Relaxed structures: Fd-3m ScNi2(111) on P212121 BaGeO3(001)

4 cells of ScNi2(111) on 3 of BaGeO3(001), with [10-1] along [100]; the film is strained by +2.1% and −5.0% in the plane and +1.3% along its normal. The learned potential PET-MAD placed the film on the substrate, for up to three pairs of terminations. DFT then relaxed up to 6 Å on each side of the interface, with the rest of the substrate held and the rest of the film rigid, and the same atoms of each slab alone.

The interface (18 Ba, 18 Ge, 48 Ni, 54 O and 24 Sc atoms), relaxed in r2SCAN+rVV10:
162
Lattice="4.5937 0 0 0 17.1001 0 0 0 44.8" pbc="T T F"
O 1.079 5.239 7.22
O 1.079 10.939 7.22
O 1.079 16.639 7.22
Ba 3.303 1.008 7.623
Ba 3.303 6.708 7.623
Ba 3.303 12.408 7.623
O 1.075 2.298 8.151
O 1.075 7.998 8.151
O 1.075 13.698 8.151
Ge 0.784 3.985 8.335
Ge 0.784 9.685 8.335
Ge 0.784 15.385 8.335
O 3.581 4.011 8.674
O 3.581 9.711 8.674
O 3.581 15.411 8.674
O 1.282 4.425 10.035
O 1.282 10.125 10.035
O 1.282 15.825 10.035
Ge 3.059 4.561 10.303
Ge 3.059 10.261 10.303
Ge 3.059 15.961 10.303
O 3.354 0.567 10.387
O 3.354 6.267 10.387
O 3.354 11.967 10.387
Ba 0.997 1.796 11.107
Ba 0.997 7.497 11.107
Ba 0.997 13.197 11.107
O 3.405 3.496 11.607
O 3.405 9.196 11.607
O 3.405 14.896 11.607
O 1.17 0.644 13.481
O 1.17 6.344 13.481
O 1.17 12.044 13.481
Ba 3.554 4.665 13.958
Ba 3.554 10.365 13.958
Ba 3.554 16.065 13.958
O 1.196 3.449 14.612
O 1.196 9.149 14.612
O 1.196 14.849 14.612
Ge 1.488 1.754 14.761
Ge 1.488 7.454 14.761
Ge 1.488 13.154 14.761
O 3.272 1.648 15.078
O 3.272 7.348 15.078
O 3.272 13.048 15.078
O 0.975 1.202 16.403
O 0.975 6.902 16.403
O 0.975 12.602 16.403
Ge 3.785 1.097 16.72
Ge 3.785 6.797 16.72
Ge 3.785 12.497 16.72
O 3.493 5.101 16.869
O 3.493 10.802 16.869
O 3.493 16.502 16.869
Ba 1.257 3.885 17.524
Ba 1.257 9.585 17.524
Ba 1.257 15.285 17.524
O 3.467 2.206 18
O 3.467 7.906 18
O 3.467 13.606 18
O 1.143 4.936 19.881
O 1.119 16.388 20.002
O 1.057 10.966 20.053
Ba 3.296 1.006 20.334
Ba 3.365 6.734 20.28
O 1.135 8.05 20.258
Ba 3.277 12.51 20.429
Ge 0.804 9.546 21.011
O 1.085 2.173 21.182
Ge 0.802 3.88 21.184
O 3.634 9.442 21.404
O 1.073 13.796 21.449
O 3.608 3.99 21.462
Ge 0.838 15.506 21.466
O 3.689 15.776 21.863
O 1.335 9.668 22.745
O 1.315 4.519 22.793
Ge 3.103 4.672 23.036
Ge 3.08 9.997 23.007
O 3.224 11.716 23.031
O 1.416 16.326 22.974
O 3.417 6.352 23.177
Ge 3.065 15.94 23.547
Ba 0.804 12.682 23.946
Ba 1.195 1.93 24.106
O 3.4 3.561 24.339
O 3.576 0.305 24.351
Ba 1.103 7.262 24.377
O 3.585 9.1 24.392
O 3.081 14.425 24.392
Sc 2.989 4.363 26.245
Sc 4.054 0.359 26.435
Sc 4.013 9.57 26.362
Sc 2.589 14.044 26.416
Ni 1.161 2.955 27.591
Ni 1.035 11.529 27.594
Ni 0.098 5.1 27.719
Ni 3.236 7.155 27.681
Ni 0.959 7.343 27.704
Ni 2.078 0.765 27.822
Ni 2.065 9.364 27.759
Ni 3.328 11.588 27.79
Ni 0.003 13.62 27.776
Ni 1.036 15.771 27.785
Ni 3.519 2.731 27.862
Ni 3.312 15.75 27.995
Sc 2.245 5.061 29.111
Sc 4.426 9.317 29.243
Sc 4.494 0.791 29.343
Sc 2.187 13.579 29.31
Ni 2.163 2.22 29.731
Ni 4.473 6.478 29.675
Ni 2.13 10.767 29.694
Ni 4.53 14.97 29.794
Sc 4.523 3.632 30.265
Sc 2.141 7.831 30.259
Sc 4.479 12.103 30.272
Sc 2.176 16.393 30.32
Ni 1.041 1.456 31.744
Ni 3.332 1.459 31.726
Ni 2.191 3.592 31.726
Ni 1.028 5.722 31.701
Ni 3.325 5.726 31.699
Ni 4.465 7.851 31.72
Ni 1.022 9.987 31.716
Ni 3.311 9.986 31.704
Ni 2.178 12.12 31.739
Ni 3.338 14.259 31.749
Ni 1.038 14.258 31.769
Ni 4.478 16.4 31.755
Sc 4.475 3.584 33.239
Sc 2.179 7.859 33.239
Sc 4.475 12.134 33.239
Sc 2.179 16.409 33.239
Ni 4.476 0.708 33.713
Ni 2.179 4.983 33.713
Ni 4.476 9.258 33.713
Ni 2.179 13.533 33.713
Sc 2.181 2.097 34.243
Sc 4.478 6.372 34.243
Sc 2.181 10.647 34.243
Sc 4.478 14.922 34.243
Ni 4.477 2.102 35.679
Ni 1.035 4.235 35.678
Ni 3.326 4.237 35.681
Ni 2.18 6.377 35.679
Ni 1.029 8.512 35.681
Ni 3.332 8.51 35.678
Ni 4.477 10.652 35.679
Ni 1.035 12.785 35.678
Ni 3.326 12.787 35.681
Ni 2.18 14.928 35.679
Ni 1.029 17.062 35.681
Ni 3.332 17.06 35.678
Sc 2.183 2.07 37.227
Sc 4.48 6.345 37.227
Sc 2.183 10.62 37.227
Sc 4.48 14.895 37.227
Ni 4.485 3.488 37.576
Ni 2.188 7.763 37.576
Ni 4.485 12.038 37.576
Ni 2.188 16.313 37.576

The strained slab of Fd-3m ScNi2(111) alone (48 Ni and 24 Sc atoms), relaxed in r2SCAN+rVV10:
72
Lattice="4.5937 0 0 0 17.1001 0 0 0 25.6" pbc="T T F"
Sc 4.48 0.789 7.234
Sc 2.183 5.064 7.234
Sc 4.48 9.339 7.234
Sc 2.183 13.614 7.234
Ni 2.183 0.777 8.572
Ni 1.024 2.941 8.567
Ni 3.344 2.94 8.568
Ni 4.48 5.052 8.572
Ni 1.047 7.215 8.568
Ni 3.321 7.216 8.567
Ni 2.183 9.327 8.572
Ni 1.024 11.491 8.567
Ni 3.344 11.49 8.568
Ni 4.48 13.602 8.572
Ni 1.047 15.765 8.568
Ni 3.321 15.766 8.567
Sc 4.48 0.783 10.077
Sc 2.183 5.059 10.077
Sc 4.48 9.334 10.077
Sc 2.183 13.609 10.077
Ni 2.183 2.192 10.521
Ni 4.479 6.467 10.521
Ni 2.183 10.742 10.521
Ni 4.479 15.017 10.521
Sc 4.48 3.579 11.059
Sc 2.183 7.854 11.059
Sc 4.48 12.129 11.059
Sc 2.183 16.404 11.059
Ni 1.037 1.445 12.526
Ni 3.328 1.445 12.526
Ni 2.182 3.577 12.529
Ni 1.031 5.72 12.526
Ni 3.333 5.72 12.526
Ni 4.479 7.852 12.529
Ni 1.037 9.995 12.526
Ni 3.328 9.995 12.526
Ni 2.182 12.127 12.529
Ni 1.031 14.27 12.526
Ni 3.333 14.27 12.526
Ni 4.479 16.402 12.529
Sc 4.478 3.582 14.031
Sc 2.181 7.857 14.031
Sc 4.478 12.132 14.031
Sc 2.181 16.407 14.031
Ni 4.478 0.706 14.505
Ni 2.182 4.981 14.505
Ni 4.478 9.256 14.505
Ni 2.182 13.531 14.505
Sc 2.183 2.094 15.035
Sc 4.48 6.369 15.035
Sc 2.183 10.644 15.035
Sc 4.48 14.919 15.035
Ni 4.479 2.1 16.471
Ni 1.037 4.232 16.47
Ni 3.329 4.234 16.474
Ni 2.182 6.375 16.471
Ni 1.032 8.509 16.474
Ni 3.334 8.507 16.47
Ni 4.479 10.65 16.471
Ni 1.037 12.782 16.47
Ni 3.329 12.784 16.474
Ni 2.182 14.925 16.471
Ni 1.032 17.059 16.474
Ni 3.334 17.057 16.47
Sc 2.185 2.067 18.019
Sc 4.482 6.343 18.019
Sc 2.185 10.617 18.019
Sc 4.482 14.893 18.019
Ni 4.488 3.486 18.369
Ni 2.191 7.761 18.369
Ni 4.488 12.036 18.369
Ni 2.191 16.311 18.369

The interface (18 Ba, 18 Ge, 48 Ni, 54 O and 24 Sc atoms), relaxed in r2SCAN+rVV10:
162
Lattice="4.5937 0 0 0 17.1001 0 0 0 43.2" pbc="T T F"
O 1.079 5.239 6.705
O 1.079 10.939 6.705
O 1.079 16.639 6.705
Ba 3.303 1.008 7.108
Ba 3.303 6.708 7.108
Ba 3.303 12.408 7.108
O 1.075 2.298 7.636
O 1.075 7.998 7.636
O 1.075 13.698 7.636
Ge 0.784 3.985 7.819
Ge 0.784 9.685 7.819
Ge 0.784 15.385 7.819
O 3.581 4.011 8.158
O 3.581 9.711 8.158
O 3.581 15.411 8.158
O 1.282 4.425 9.52
O 1.282 10.125 9.52
O 1.282 15.825 9.52
Ge 3.059 4.561 9.788
Ge 3.059 10.261 9.788
Ge 3.059 15.961 9.788
O 3.354 0.567 9.872
O 3.354 6.267 9.872
O 3.354 11.967 9.872
Ba 0.997 1.796 10.592
Ba 0.997 7.497 10.592
Ba 0.997 13.197 10.592
O 3.405 3.496 11.092
O 3.405 9.196 11.092
O 3.405 14.896 11.092
O 1.17 0.644 12.966
O 1.17 6.344 12.966
O 1.17 12.044 12.966
Ba 3.554 4.665 13.443
Ba 3.554 10.365 13.443
Ba 3.554 16.065 13.443
O 1.196 3.449 14.097
O 1.196 9.149 14.097
O 1.196 14.849 14.097
Ge 1.488 1.754 14.246
Ge 1.488 7.454 14.246
Ge 1.488 13.154 14.246
O 3.272 1.648 14.563
O 3.272 7.348 14.563
O 3.272 13.048 14.563
O 0.975 1.202 15.888
O 0.975 6.902 15.888
O 0.975 12.602 15.888
Ge 3.785 1.097 16.205
Ge 3.785 6.797 16.205
Ge 3.785 12.497 16.205
O 3.493 5.101 16.354
O 3.493 10.802 16.354
O 3.493 16.502 16.354
Ba 1.257 3.885 17.008
Ba 1.257 9.585 17.008
Ba 1.257 15.285 17.008
O 3.467 2.206 17.485
O 3.467 7.906 17.485
O 3.467 13.606 17.485
O 0.982 16.5 19.385
O 1.181 4.956 19.539
O 1.209 10.476 19.462
Ba 3.347 12.299 19.74
Ba 3.278 0.955 19.796
Ba 3.342 6.675 19.824
O 1.117 13.605 19.934
Ge 0.746 15.181 20.48
O 0.954 2.266 20.613
O 1.148 7.733 20.723
Ge 0.909 9.445 20.802
Ge 0.816 3.963 20.913
O 3.59 15.033 20.918
O 3.735 9.524 21.172
O 3.742 4.499 21.406
O 1.277 15.592 22.157
O 3.454 0.294 22.405
O 1.464 10.004 22.424
O 3.286 12.103 22.403
Ge 3.055 15.723 22.482
O 1.41 4.243 22.586
Ge 3.186 10.405 22.652
Ge 3.107 4.412 23.102
Ba 1.214 1.317 23.266
Ba 0.843 13.089 23.47
Ba 0.664 7.469 23.586
O 3.623 2.954 23.883
O 3.05 5.992 23.875
O 3.195 14.759 23.907
O 3.907 9.757 24.071
Sc 4.195 2.505 25.855
Sc 2.678 14.912 25.946
Sc 2.592 6.067 26.016
Sc 4.444 10.304 25.986
Ni 2.355 0.814 26.651
Ni 2.283 9.022 26.699
Ni 0.161 13.474 26.65
Ni 0.079 4.938 26.797
Sc 2.284 12.075 27.217
Sc 0.202 16.626 27.16
Sc 0.174 7.661 27.379
Sc 2.112 3.475 27.469
Ni 3.507 9.942 28.613
Ni 0.039 12.079 28.648
Ni 3.532 14.245 28.595
Ni 1.242 14.252 28.625
Ni 2.413 16.357 28.598
Ni 3.507 1.41 28.69
Ni 3.466 5.658 28.733
Ni 1.198 9.949 28.663
Ni 1.196 1.394 28.753
Ni 4.564 3.524 28.778
Ni 1.195 5.67 28.805
Ni 2.392 7.794 28.756
Sc 2.358 12.111 30.148
Sc 0.073 16.339 30.122
Sc 2.34 3.525 30.311
Sc 0.058 7.837 30.256
Ni 0.041 2.116 30.723
Ni 2.365 6.423 30.732
Ni 0.05 10.696 30.669
Ni 2.374 14.968 30.658
Sc 2.363 0.701 31.176
Sc 0.051 5.032 31.205
Sc 2.353 9.331 31.184
Sc 0.066 13.573 31.174
Ni 0.06 0.755 32.676
Ni 1.204 2.888 32.678
Ni 3.509 2.888 32.681
Ni 2.357 5.03 32.676
Ni 1.212 7.163 32.681
Ni 3.501 7.163 32.678
Ni 0.06 9.305 32.676
Ni 1.204 11.438 32.678
Ni 3.509 11.438 32.681
Ni 2.357 13.58 32.676
Ni 1.212 15.713 32.681
Ni 3.501 15.713 32.678
Sc 2.356 0.766 34.191
Sc 0.059 5.041 34.191
Sc 2.356 9.316 34.191
Sc 0.059 13.591 34.191
Ni 2.355 3.631 34.627
Ni 0.058 7.906 34.627
Ni 2.355 12.181 34.627
Ni 0.058 16.456 34.627
Sc 0.06 2.241 35.38
Sc 2.357 6.516 35.38
Sc 0.06 10.791 35.38
Sc 2.357 15.066 35.38
Ni 1.218 0.114 36.524
Ni 3.498 0.112 36.529
Ni 2.357 2.219 36.538
Ni 1.201 4.388 36.529
Ni 3.515 4.389 36.524
Ni 0.06 6.494 36.538
Ni 1.218 8.664 36.524
Ni 3.498 8.663 36.529
Ni 2.357 10.769 36.538
Ni 1.201 12.938 36.529
Ni 3.515 12.939 36.524
Ni 0.06 15.044 36.538

The strained slab of Fd-3m ScNi2(111) alone (48 Ni and 24 Sc atoms), relaxed in r2SCAN+rVV10:
72
Lattice="4.5937 0 0 0 17.1001 0 0 0 24" pbc="T T F"
Sc 0.069 1.992 6.759
Sc 2.365 6.269 6.761
Sc 0.069 10.548 6.757
Sc 2.365 14.817 6.759
Ni 2.365 0.656 7.352
Ni 0.068 4.932 7.352
Ni 2.366 9.209 7.352
Ni 0.069 13.48 7.353
Sc 2.365 3.52 7.948
Sc 0.067 7.799 7.947
Sc 2.366 12.07 7.95
Sc 0.068 16.345 7.949
Ni 1.211 1.398 9.321
Ni 3.519 1.398 9.321
Ni 0.068 3.518 9.331
Ni 1.222 5.673 9.321
Ni 3.507 5.673 9.321
Ni 2.365 7.793 9.329
Ni 1.21 9.948 9.321
Ni 3.519 9.948 9.323
Ni 0.068 12.068 9.332
Ni 1.222 14.222 9.322
Ni 3.508 14.223 9.321
Ni 2.365 16.343 9.331
Sc 2.365 3.535 10.856
Sc 0.068 7.809 10.856
Sc 2.365 12.084 10.858
Sc 0.068 16.36 10.857
Ni 0.068 2.13 11.335
Ni 2.365 6.406 11.335
Ni 0.068 10.68 11.335
Ni 2.365 14.955 11.335
Sc 2.365 0.739 11.827
Sc 0.068 5.014 11.827
Sc 2.365 9.288 11.827
Sc 0.068 13.564 11.827
Ni 0.069 0.743 13.314
Ni 1.213 2.876 13.315
Ni 3.518 2.876 13.318
Ni 2.365 5.018 13.314
Ni 1.221 7.151 13.318
Ni 3.51 7.151 13.315
Ni 0.069 9.293 13.314
Ni 1.213 11.426 13.315
Ni 3.518 11.426 13.318
Ni 2.365 13.568 13.314
Ni 1.221 15.701 13.318
Ni 3.51 15.701 13.315
Sc 2.365 0.753 14.829
Sc 0.068 5.029 14.829
Sc 2.365 9.304 14.829
Sc 0.068 13.579 14.829
Ni 2.364 3.618 15.264
Ni 0.067 7.893 15.264
Ni 2.364 12.168 15.264
Ni 0.067 16.443 15.264
Sc 0.069 2.229 16.017
Sc 2.365 6.504 16.017
Sc 0.069 10.779 16.017
Sc 2.365 15.054 16.017
Ni 1.227 0.102 17.161
Ni 3.507 0.1 17.166
Ni 2.366 2.206 17.175
Ni 1.21 4.375 17.166
Ni 3.524 4.377 17.161
Ni 0.069 6.481 17.175
Ni 1.227 8.652 17.161
Ni 3.507 8.65 17.166
Ni 2.366 10.756 17.175
Ni 1.21 12.925 17.166
Ni 3.524 12.927 17.161
Ni 0.069 15.031 17.175

The interface (18 Ba, 18 Ge, 48 Ni, 54 O and 24 Sc atoms), relaxed in r2SCAN+rVV10:
162
Lattice="4.5937 0 0 0 17.1001 0 0 0 43.2" pbc="T T F"
O 1.079 5.239 6.762
O 1.079 10.939 6.762
O 1.079 16.639 6.762
Ba 3.303 1.008 7.165
Ba 3.303 6.708 7.165
Ba 3.303 12.408 7.165
O 1.075 2.298 7.693
O 1.075 7.998 7.693
O 1.075 13.698 7.693
Ge 0.784 3.985 7.876
Ge 0.784 9.685 7.876
Ge 0.784 15.385 7.876
O 3.581 4.011 8.215
O 3.581 9.711 8.215
O 3.581 15.411 8.215
O 1.282 4.425 9.577
O 1.282 10.125 9.577
O 1.282 15.825 9.577
Ge 3.059 4.561 9.845
Ge 3.059 10.261 9.845
Ge 3.059 15.961 9.845
O 3.354 0.567 9.929
O 3.354 6.267 9.929
O 3.354 11.967 9.929
Ba 0.997 1.796 10.649
Ba 0.997 7.497 10.649
Ba 0.997 13.197 10.649
O 3.405 3.496 11.149
O 3.405 9.196 11.149
O 3.405 14.896 11.149
O 1.17 0.644 13.023
O 1.17 6.344 13.023
O 1.17 12.044 13.023
Ba 3.554 4.665 13.499
Ba 3.554 10.365 13.499
Ba 3.554 16.065 13.499
O 1.196 3.449 14.154
O 1.196 9.149 14.154
O 1.196 14.849 14.154
Ge 1.488 1.754 14.303
Ge 1.488 7.454 14.303
Ge 1.488 13.154 14.303
O 3.272 1.648 14.62
O 3.272 7.348 14.62
O 3.272 13.048 14.62
O 0.975 1.202 15.945
O 0.975 6.902 15.945
O 0.975 12.602 15.945
Ge 3.785 1.097 16.262
Ge 3.785 6.797 16.262
Ge 3.785 12.497 16.262
O 3.493 5.101 16.411
O 3.493 10.802 16.411
O 3.493 16.502 16.411
Ba 1.257 3.885 17.065
Ba 1.257 9.585 17.065
Ba 1.257 15.285 17.065
O 3.467 2.206 17.542
O 3.467 7.906 17.542
O 3.467 13.606 17.542
O 1.096 10.705 19.45
O 1.052 16.411 19.434
O 1.062 5.014 19.452
Ba 3.297 0.981 19.864
Ba 3.31 6.669 19.889
Ba 3.307 12.371 19.887
O 1.062 2.205 20.51
O 1.078 7.909 20.535
O 1.075 13.604 20.514
Ge 0.751 3.887 20.716
Ge 0.785 9.598 20.73
Ge 0.753 15.286 20.698
O 3.571 3.944 21.059
O 3.608 9.687 21.076
O 3.574 15.31 21.059
O 1.274 15.834 22.337
O 1.272 4.403 22.366
O 1.318 10.108 22.378
O 3.347 0.569 22.609
Ge 3.054 4.503 22.704
O 3.364 6.196 22.734
Ge 3.091 10.273 22.713
O 3.338 11.977 22.72
Ge 3.054 15.978 22.655
Ba 1.001 1.673 23.334
Ba 1.02 7.393 23.327
Ba 0.95 13.172 23.37
O 3.359 3.287 23.895
O 3.483 9.088 23.913
O 3.373 14.933 23.99
Ni 3.078 2.943 25.826
Ni 3.927 9.292 25.812
Ni 2.935 15.515 25.848
Ni 4.105 0.641 26.111
Ni 1.72 4.955 26.129
Ni 2.882 7.082 26.146
Ni 2.881 11.456 26.124
Ni 0.616 15.664 26.126
Ni 0.768 2.795 26.22
Ni 0.544 7.114 26.243
Ni 0.593 11.397 26.157
Ni 1.706 13.471 26.243
Sc 1.822 0.675 27.209
Sc 1.714 9.238 27.168
Sc 4.027 4.935 27.293
Sc 4.049 13.526 27.359
Ni 3.968 2.114 27.964
Ni 1.758 6.327 28.045
Ni 4.022 10.502 27.967
Ni 1.855 15.018 27.989
Sc 1.747 3.459 28.486
Sc 4.016 7.791 28.487
Sc 1.749 11.985 28.497
Sc 4.1 16.346 28.454
Ni 0.612 1.335 29.928
Ni 4.05 12.017 29.944
Ni 0.615 14.164 29.929
Ni 2.9 1.337 29.979
Ni 4.046 3.471 29.979
Ni 0.589 5.606 29.981
Ni 2.893 5.6 29.997
Ni 1.742 7.738 29.989
Ni 0.595 9.866 29.97
Ni 2.888 9.874 29.983
Ni 2.914 14.168 29.969
Ni 1.768 16.305 29.997
Sc 1.75 3.468 31.449
Sc 4.047 7.743 31.449
Sc 1.75 12.018 31.449
Sc 4.047 16.293 31.449
Ni 1.75 0.586 31.966
Ni 4.047 4.861 31.966
Ni 1.75 9.136 31.966
Ni 4.047 13.411 31.966
Sc 4.048 1.982 32.434
Sc 1.751 6.257 32.434
Sc 4.048 10.532 32.434
Sc 1.751 14.807 32.434
Ni 1.752 1.982 33.961
Ni 0.599 4.131 33.97
Ni 2.902 4.129 33.97
Ni 4.049 6.258 33.961
Ni 0.605 8.404 33.97
Ni 2.896 8.406 33.97
Ni 1.752 10.533 33.961
Ni 0.599 12.681 33.97
Ni 2.902 12.679 33.97
Ni 4.049 14.808 33.961
Ni 0.605 16.954 33.97
Ni 2.896 16.956 33.97
Sc 4.051 1.995 35.358
Sc 1.754 6.27 35.358
Sc 4.051 10.545 35.358
Sc 1.754 14.82 35.358
Ni 1.755 3.393 35.932
Ni 4.051 7.668 35.932
Ni 1.755 11.943 35.932
Ni 4.051 16.218 35.932
Sc 1.756 0.475 36.475
Sc 4.053 4.75 36.475
Sc 1.756 9.025 36.475
Sc 4.053 13.3 36.475

The strained slab of Fd-3m ScNi2(111) alone (48 Ni and 24 Sc atoms), relaxed in r2SCAN+rVV10:
72
Lattice="4.5937 0 0 0 17.1001 0 0 0 24" pbc="T T F"
Ni 4.038 0.668 6.793
Ni 0.599 2.83 6.818
Ni 2.883 2.829 6.817
Ni 1.742 4.943 6.793
Ni 0.586 7.104 6.816
Ni 2.896 7.105 6.818
Ni 4.039 9.218 6.793
Ni 0.599 11.38 6.818
Ni 2.883 11.379 6.816
Ni 1.742 13.493 6.793
Ni 0.586 15.654 6.816
Ni 2.896 15.655 6.818
Sc 1.74 0.683 7.957
Sc 4.037 4.959 7.959
Sc 1.74 9.234 7.957
Sc 4.037 13.509 7.958
Ni 4.037 2.067 8.706
Ni 1.74 6.342 8.706
Ni 4.036 10.617 8.706
Ni 1.74 14.892 8.706
Sc 1.74 3.485 9.177
Sc 4.037 7.762 9.176
Sc 1.74 12.035 9.177
Sc 4.037 16.311 9.177
Ni 0.594 1.328 10.672
Ni 2.886 1.327 10.673
Ni 4.037 3.463 10.68
Ni 0.589 5.602 10.673
Ni 2.891 5.603 10.672
Ni 1.74 7.738 10.681
Ni 0.594 9.878 10.672
Ni 2.885 9.878 10.673
Ni 4.037 12.013 10.68
Ni 0.589 14.153 10.673
Ni 2.89 14.153 10.672
Ni 1.74 16.288 10.681
Sc 1.739 3.463 12.148
Sc 4.036 7.738 12.148
Sc 1.739 12.013 12.148
Sc 4.036 16.288 12.148
Ni 1.739 0.581 12.664
Ni 4.035 4.856 12.664
Ni 1.739 9.131 12.664
Ni 4.035 13.406 12.664
Sc 4.037 1.977 13.133
Sc 1.74 6.253 13.133
Sc 4.037 10.528 13.133
Sc 1.74 14.803 13.133
Ni 1.74 1.978 14.659
Ni 0.588 4.126 14.668
Ni 2.891 4.124 14.669
Ni 4.037 6.253 14.659
Ni 0.594 8.399 14.669
Ni 2.885 8.401 14.668
Ni 1.74 10.528 14.659
Ni 0.588 12.676 14.668
Ni 2.891 12.674 14.669
Ni 4.037 14.803 14.659
Ni 0.594 16.95 14.669
Ni 2.885 16.951 14.668
Sc 4.04 1.99 16.057
Sc 1.743 6.266 16.057
Sc 4.04 10.54 16.057
Sc 1.743 14.816 16.057
Ni 1.743 3.389 16.631
Ni 4.04 7.664 16.631
Ni 1.743 11.939 16.631
Ni 4.04 16.214 16.631
Sc 1.745 0.47 17.174
Sc 4.042 4.745 17.174
Sc 1.745 9.02 17.174
Sc 4.042 13.295 17.174
